Relaxed crystal structures

NbCrP3 (P4/nmm), relaxed in r2SCAN+rVV10:
{"group": "P4/nmm", "origin": 2, "cell": {"a": 3.43, "c": 12.523}, "sites": [["Nb", "2c", 0.25, 0.25, 0.1548], ["Cr", "2c", 0.25, 0.25, 0.5772], ["P", "2a", 0.75, 0.25, 0], ["P", "2c", 0.25, 0.25, 0.381], ["P", "2c", 0.25, 0.25, 0.7667]]}

NbCrP3 (Pmc21), relaxed in r2SCAN+rVV10:
{"group": "Pmc2_1", "cell": {"a": 3.331, "b": 8.314, "c": 5.335}, "sites": [["Nb", "2a", 0, 0.1373, 0], ["Cr", "2b", 0.5, 0.4732, 0.0254], ["P", "2b", 0.5, 0.2587, 0.323], ["P", "2b", 0.5, 0.917, 0.1343], ["P", "2a", 0, 0.3855, 0.737]]}

NbCrP3 (P21/m), relaxed in r2SCAN+rVV10:
{"group": "P2_1/m", "cell": {"a": 8.233, "b": 3.362, "c": 11.02, "beta": 95.74}, "sites": [["Nb", "2e", 0.6752, 0.25, 0.1399], ["Nb", "2e", 0.0382, 0.25, 0.1823], ["Cr", "2e", 0.866, 0.25, 0.4315], ["Cr", "2e", 0.3824, 0.75, 0.4237], ["P", "2e", 0.8503, 0.75, 0.2757], ["P", "2e", 0.8646, 0.75, 0.0366], ["P", "2e", 0.4438, 0.75, 0.0844], ["P", "2e", 0.2695, 0.75, 0.2198], ["P", "2e", 0.5573, 0.25, 0.3582], ["P", "2e", 0.1623, 0.25, 0.4149]]}

NbCrP3 (P21/m), relaxed in r2SCAN+rVV10:
{"group": "P2_1/m", "cell": {"a": 8.255, "b": 3.345, "c": 44.251, "beta": 95.18}, "sites": [["Nb", "2e", 0.6774, 0.75, 0.0332], ["Nb", "2e", 0.0325, 0.75, 0.0459], ["Nb", "2e", 0.3871, 0.25, 0.1123], ["Nb", "2e", 0.7424, 0.25, 0.125], ["Nb", "2e", 0.0956, 0.75, 0.1914], ["Nb", "2e", 0.4518, 0.75, 0.2037], ["Nb", "2e", 0.8034, 0.25, 0.2717], ["Nb", "2e", 0.1651, 0.25, 0.2829], ["Cr", "2e", 0.9861, 0.25, 0.3442], ["Cr", "2e", 0.2521, 0.75, 0.3809], ["Cr", "2e", 0.5025, 0.75, 0.3424], ["Cr", "2e", 0.7458, 0.25, 0.3813], ["Cr", "2e", 0.5752, 0.25, 0.4346], ["Cr", "2e", 0.8384, 0.75, 0.4734], ["Cr", "2e", 0.0787, 0.75, 0.4341], ["Cr", "2e", 0.3339, 0.25, 0.4739], ["P", "2e", 0.8415, 0.25, 0.0705], ["P", "2e", 0.8684, 0.25, 0.0086], ["P", "2e", 0.443, 0.25, 0.0226], ["P", "2e", 0.2669, 0.25, 0.0565], ["P", "2e", 0.5519, 0.75, 0.1495], ["P", "2e", 0.5783, 0.75, 0.0876], ["P", "2e", 0.153, 0.75, 0.1016], ["P", "2e", 0.9768, 0.75, 0.1356], ["P", "2e", 0.2604, 0.25, 0.2283], ["P", "2e", 0.2863, 0.25, 0.1666], ["P", "2e", 0.8624, 0.25, 0.1807], ["P", "2e", 0.6873, 0.25, 0.2151], ["P", "2e", 0.9758, 0.75, 0.3057], ["P", "2e", 0.9937, 0.75, 0.2461], ["P", "2e", 0.5736, 0.75, 0.2585], ["P", "2e", 0.396, 0.75, 0.2916], ["P", "2e", 0.6811, 0.25, 0.3267], ["P", "2e", 0.5525, 0.75, 0.3958], ["P", "2e", 0.2824, 0.25, 0.3418], ["P", "2e", 0.9576, 0.75, 0.3822], ["P", "2e", 0.2749, 0.25, 0.4204], ["P", "2e", 0.1387, 0.75, 0.4877], ["P", "2e", 0.8684, 0.25, 0.4346], ["P", "2e", 0.5434, 0.75, 0.4739]]}

NbCrP3 (Cmc21), relaxed in r2SCAN+rVV10:
{"group": "Cmc2_1", "cell": {"a": 3.297, "b": 17.47, "c": 5.109}, "sites": [["Cr", "4a", 0, 0.0412, 0], ["Nb", "4a", 0, 0.1439, 0.5084], ["P", "4a", 0, 0.544, 0.6642], ["P", "4a", 0, 0.6348, 0.1306], ["P", "4a", 0, 0.7174, 0.814]]}

NbCrP3 (Cm), relaxed in r2SCAN+rVV10:
{"group": "Cm", "cell": {"a": 17.456, "b": 3.297, "c": 5.174, "beta": 90.48}, "sites": [["Nb", "2a", 0.1483, 0, 0.51], ["Cr", "2a", 0.0431, 0, -0.0027], ["Nb", "2a", 0.9535, 0, 0.4933], ["Cr", "2a", 0.848, 0, 0.0034], ["P", "2a", 0.55, 0, 0.6613], ["P", "2a", 0.4508, 0, 0.1314], ["P", "2a", 0.6364, 0, 0.139], ["P", "2a", 0.7182, 0, 0.8248], ["P", "2a", 0.3577, 0, 0.6704], ["P", "2a", 0.2886, 0, 0.3126]]}

NbCrP3 (C2/m), relaxed in r2SCAN+rVV10:
{"group": "C2/m", "cell": {"a": 12.511, "b": 3.236, "c": 7.578, "beta": 92.36}, "sites": [["Nb", "4i", 0.1042, 0, 0.1066], ["Cr", "4i", 0.3029, 0, 0.3691], ["P", "4i", 0.444, 0, 0.1581], ["P", "4i", 0.7629, 0, 0.1401], ["P", "4i", 0.1209, 0, 0.4437]]}

NbCrP3 (P21/m), no spin, relaxed in r2SCAN+rVV10:
{"group": "P2_1/m", "cell": {"a": 8.196, "b": 3.216, "c": 43.834, "beta": 94.58}, "sites": [["Nb", "2e", 0.6767, 0.75, 0.0337], ["Nb", "2e", 0.0317, 0.75, 0.0469], ["Nb", "2e", 0.385, 0.25, 0.1142], ["Nb", "2e", 0.7401, 0.25, 0.1275], ["Nb", "2e", 0.0923, 0.75, 0.1949], ["Nb", "2e", 0.4483, 0.75, 0.2079], ["Nb", "2e", 0.7985, 0.25, 0.2766], ["Nb", "2e", 0.1598, 0.25, 0.288], ["Cr", "2e", 1.0012, 0.25, 0.3509], ["Cr", "2e", 0.2243, 0.75, 0.3835], ["Cr", "2e", 0.507, 0.75, 0.3496], ["Cr", "2e", 0.721, 0.25, 0.3845], ["Cr", "2e", 0.5913, 0.25, 0.4398], ["Cr", "2e", 0.8182, 0.75, 0.472], ["Cr", "2e", 0.0958, 0.75, 0.4373], ["Cr", "2e", 0.312, 0.25, 0.4739], ["P", "2e", 0.8375, 0.25, 0.0721], ["P", "2e", 0.8709, 0.25, 0.0084], ["P", "2e", 0.4403, 0.25, 0.0227], ["P", "2e", 0.2681, 0.25, 0.0579], ["P", "2e", 0.5462, 0.75, 0.1527], ["P", "2e", 0.5794, 0.75, 0.089], ["P", "2e", 0.1487, 0.75, 0.1033], ["P", "2e", 0.9765, 0.75, 0.1385], ["P", "2e", 0.254, 0.25, 0.233], ["P", "2e", 0.2865, 0.25, 0.1695], ["P", "2e", 0.8563, 0.25, 0.184], ["P", "2e", 0.6856, 0.25, 0.2197], ["P", "2e", 0.9711, 0.75, 0.312], ["P", "2e", 0.9921, 0.75, 0.2504], ["P", "2e", 0.5654, 0.75, 0.2638], ["P", "2e", 0.3956, 0.75, 0.2995], ["P", "2e", 0.6809, 0.25, 0.332], ["P", "2e", 0.5309, 0.75, 0.4012], ["P", "2e", 0.2843, 0.25, 0.3471], ["P", "2e", 0.9413, 0.75, 0.3882], ["P", "2e", 0.2941, 0.25, 0.4222], ["P", "2e", 0.1162, 0.75, 0.4894], ["P", "2e", 0.8744, 0.25, 0.4343], ["P", "2e", 0.5335, 0.75, 0.4771]]}

NbCrP3 (C2/m), relaxed in r2SCAN+rVV10:
{"group": "C2/m", "cell": {"a": 20.073, "b": 3.316, "c": 8.667, "beta": 99.08}, "sites": [["Nb", "4i", 0.0038, 0, 0.1846], ["Nb", "4i", 0.3401, 0, 0.4005], ["Cr", "4i", 0.3109, 0, 0.0409], ["Cr", "4i", 0.358, 0, 0.7612], ["P", "4i", 0.1023, 0, 0.3953], ["P", "4i", 0.1243, 0, 0.804], ["P", "4i", 0.2178, 0, 0.1624], ["P", "4i", 0.2564, 0, 0.6031], ["P", "4i", 0.43, 0, 0.9984], ["P", "4i", 0.4688, 0, 0.3814]]}
